Relaxed crystal structures

CuSO4·H2O (C2/c), relaxed in r2SCAN+rVV10:
{"group": "C2/c", "cell": {"a": 7.008, "b": 7.326, "c": 7.475, "beta": 117.3}, "sites": [["Cu", "4b", 0, 0.5, 0], ["S", "4e", 0, 0.164, 0.25], ["O", "8f", 0.1656, 0.0533, 0.4069], ["O", "8f", 0.1088, 0.2848, 0.1617], ["O", "4e", 0, 0.6477, 0.25], ["H", "8f", 0.1271, 0.7269, 0.2944]]}
